Relaxed structures: F-43m GaAs(100) on Pnnm FeP2(101)

2 cells of GaAs(100) on 1 of FeP2(101), with [001] along [10-1]; the film is strained by −0.5% and −0.6% in the plane and +0.5% along its normal. The learned potential PET-MAD placed the film on the substrate, for up to three pairs of terminations. DFT then relaxed up to 6 Å on each side of the interface, with the rest of the substrate held and the rest of the film rigid, and the same atoms of each slab alone.

The interface (16 As, 20 Fe, 16 Ga and 40 P atoms), relaxed in r2SCAN+rVV10:
92
Lattice="5.6158 0 0 0 5.6211 0 0 0 57.6" pbc="T T F"
P 5.399 3.595 6.761
P 2.589 4.847 6.759
Fe 3.391 2.865 7.106
Fe 0.584 5.574 7.103
P 4.145 0.76 7.243
P 1.336 2.056 7.243
P 4.111 3.536 9
P 1.305 4.899 8.998
Fe 4.841 0.008 9.408
Fe 2.03 2.805 9.407
P 2.793 0.748 9.787
P 5.598 2.064 9.788
P 2.808 3.545 11.346
P 0 4.886 11.346
Fe 3.544 0 11.751
Fe 0.736 2.811 11.751
P 1.471 0.735 12.157
P 4.279 2.076 12.157
P 1.499 3.545 13.72
P 4.307 4.886 13.72
Fe 2.235 0 14.125
Fe 5.043 2.811 14.125
P 0.163 0.735 14.531
P 2.971 2.076 14.531
P 0.191 3.545 16.094
P 2.999 4.886 16.094
Fe 0.927 0 16.499
Fe 3.735 2.811 16.499
P 4.47 0.735 16.905
P 1.662 2.076 16.905
P 4.498 3.545 18.468
P 1.69 4.886 18.468
Fe 5.234 0 18.873
Fe 2.426 2.811 18.873
P 3.162 0.735 19.279
P 0.354 2.076 19.279
P 3.19 3.545 20.842
P 0.382 4.886 20.842
Fe 3.925 0 21.247
Fe 1.117 2.811 21.247
P 1.853 0.735 21.653
P 4.661 2.076 21.653
P 1.881 3.545 23.216
P 4.689 4.886 23.216
Fe 2.617 0 23.621
Fe 5.425 2.811 23.621
P 0.545 0.735 24.029
P 3.365 2.075 24.027
P 0.574 3.558 25.576
P 3.37 4.883 25.599
Fe 4.128 2.818 26.021
Fe 1.307 5.612 25.978
P 4.844 0.723 26.418
P 2.055 2.076 26.359
P 2.032 4.868 27.995
P 4.837 3.567 28.054
Fe 0.019 0.035 28.33
Fe 2.774 2.804 28.358
P 0.769 2.039 28.606
P 3.467 0.745 28.701
Ga 4.358 5.07 30.367
As 0.727 0.708 30.79
As 3.064 3.161 30.753
Ga 4.494 1.767 32.162
Ga 1.704 4.539 32.238
As 3.112 0.354 33.646
As 0.248 3.169 33.642
Ga 1.697 1.774 35.049
Ga 4.502 4.586 35.077
As 0.293 0.368 36.48
As 3.101 3.178 36.48
Ga 4.505 1.773 37.9
Ga 1.697 4.583 37.9
As 3.101 0.368 39.32
As 0.293 3.178 39.32
Ga 1.697 1.773 40.739
Ga 4.505 4.583 40.739
As 0.293 0.368 42.159
As 3.101 3.178 42.159
Ga 4.505 1.773 43.579
Ga 1.697 4.583 43.579
As 3.101 0.368 44.998
As 0.293 3.178 44.998
Ga 1.697 1.773 46.418
Ga 4.505 4.583 46.418
As 0.294 0.371 47.828
As 3.099 3.177 47.827
Ga 4.503 1.773 49.282
Ga 1.694 4.582 49.279
As 3.308 0.156 50.793
As 0.08 3.392 50.794
Ga 1.69 1.771 50.888

The strained slab of F-43m GaAs(100) alone (16 As and 16 Ga atoms), relaxed in r2SCAN+rVV10:
32
Lattice="5.6158 0 0 0 5.6211 0 0 0 33.6" pbc="T T F"
Ga 4.572 4.581 6.599
As 0.57 0.574 6.745
As 2.959 2.967 6.745
Ga 4.572 1.77 8.267
Ga 1.764 4.581 8.268
As 3.171 0.363 9.709
As 0.359 3.177 9.71
Ga 1.765 1.769 11.124
Ga 4.573 4.58 11.128
As 0.362 0.363 12.544
As 3.17 3.174 12.544
Ga 4.574 1.768 13.964
Ga 1.766 4.579 13.964
As 3.17 0.363 15.384
As 0.362 3.174 15.384
Ga 1.766 1.768 16.803
Ga 4.574 4.579 16.803
As 0.362 0.363 18.223
As 3.17 3.174 18.223
Ga 4.574 1.768 19.643
Ga 1.766 4.579 19.643
As 3.17 0.363 21.062
As 0.362 3.174 21.062
Ga 1.766 1.768 22.482
Ga 4.574 4.579 22.482
As 0.362 0.367 23.892
As 3.167 3.173 23.89
Ga 4.571 1.768 25.346
Ga 1.763 4.577 25.343
As 3.376 0.151 26.857
As 0.149 3.387 26.858
Ga 1.759 1.767 26.952

The interface (16 As, 20 Fe, 16 Ga and 40 P atoms), relaxed in r2SCAN+rVV10:
92
Lattice="5.6158 0 0 0 5.6211 0 0 0 60.48" pbc="T T F"
P 2.589 4.847 7.348
P 5.399 3.595 7.35
Fe 3.391 2.865 7.695
Fe 0.584 5.574 7.692
P 4.145 0.76 7.832
P 1.336 2.056 7.833
P 4.111 3.536 9.59
P 1.305 4.899 9.587
Fe 4.841 0.008 9.998
Fe 2.03 2.805 9.997
P 2.793 0.748 10.376
P 5.598 2.064 10.377
P 2.808 3.545 11.935
P 0 4.886 11.935
Fe 3.544 0 12.34
Fe 0.736 2.811 12.34
P 1.471 0.735 12.746
P 4.279 2.076 12.746
P 1.499 3.545 14.309
P 4.307 4.886 14.309
Fe 2.235 0 14.715
Fe 5.043 2.811 14.715
P 0.163 0.735 15.12
P 2.971 2.076 15.12
P 0.191 3.545 16.683
P 2.999 4.886 16.683
Fe 0.927 0 17.089
Fe 3.735 2.811 17.089
P 4.47 0.735 17.494
P 1.662 2.076 17.494
P 4.498 3.545 19.057
P 1.69 4.886 19.057
Fe 5.234 0 19.463
Fe 2.426 2.811 19.463
P 3.162 0.735 19.868
P 0.354 2.076 19.868
P 3.19 3.545 21.431
P 0.382 4.886 21.431
Fe 3.925 0 21.837
Fe 1.117 2.811 21.837
P 1.853 0.735 22.242
P 4.661 2.076 22.242
P 1.881 3.545 23.805
P 4.689 4.886 23.805
Fe 2.617 0 24.211
Fe 5.425 2.811 24.211
P 0.554 0.737 24.62
P 3.355 2.073 24.608
P 0.555 3.549 26.18
P 3.384 4.878 26.165
Fe 1.323 0.001 26.605
Fe 4.099 2.815 26.564
P 4.865 0.733 26.985
P 2.043 2.09 26.989
P 4.8 3.561 28.563
P 2.089 4.907 28.598
Fe 2.777 2.819 28.941
Fe 0.005 5.606 28.971
P 0.668 2.095 29.244
P 3.593 0.789 29.384
As 1.25 3.838 30.676
Ga 5.077 0.18 31.353
Ga 3.185 2.233 31.387
As 1.314 1.198 32.716
As 4.195 3.983 32.791
Ga 0.019 2.625 34.207
Ga 2.697 5.371 34.15
As 4.156 1.187 35.558
As 1.367 4.012 35.645
Ga 2.762 2.599 37.015
Ga 5.57 5.41 37.015
As 1.358 1.194 38.435
As 4.166 4.005 38.435
Ga 5.57 2.599 39.854
Ga 2.762 5.41 39.854
As 4.166 1.194 41.274
As 1.358 4.005 41.274
Ga 2.762 2.599 42.694
Ga 5.57 5.41 42.694
As 1.358 1.194 44.114
As 4.166 4.005 44.114
Ga 5.57 2.599 45.533
Ga 2.762 5.41 45.533
As 4.166 1.194 46.953
As 1.358 4.005 46.953
Ga 2.746 2.614 48.377
Ga 5.583 5.393 48.371
As 1.354 1.191 49.814
As 4.165 4.008 49.815
Ga 5.218 2.248 51.145
Ga 3.109 0.136 51.152
As 4.13 1.232 52.941

The strained slab of F-43m GaAs(100) alone (16 As and 16 Ga atoms), relaxed in r2SCAN+rVV10:
32
Lattice="5.6158 0 0 0 5.6211 0 0 0 38.4" pbc="T T F"
As 1.719 3.067 7.53
Ga 2.748 2.009 9.322
Ga 0.662 4.097 9.322
As 1.704 0.244 10.666
As 4.514 3.052 10.668
Ga 0.29 1.637 12.109
Ga 3.124 4.475 12.105
As 4.515 0.244 13.536
As 1.708 3.056 13.518
Ga 3.111 1.65 14.942
Ga 0.304 4.46 14.942
As 1.708 0.244 16.362
As 4.516 3.055 16.362
Ga 0.304 1.65 17.782
Ga 3.111 4.46 17.782
As 4.516 0.244 19.201
As 1.708 3.055 19.201
Ga 3.111 1.65 20.621
Ga 0.304 4.46 20.621
As 1.708 0.244 22.041
As 4.516 3.055 22.041
Ga 0.304 1.65 23.46
Ga 3.111 4.46 23.46
As 4.516 0.244 24.88
As 1.708 3.055 24.88
Ga 3.095 1.664 26.305
Ga 0.317 4.444 26.299
As 1.704 0.241 27.741
As 4.515 3.058 27.742
Ga 5.567 1.298 29.072
Ga 3.458 4.808 29.08
As 4.479 0.283 30.868
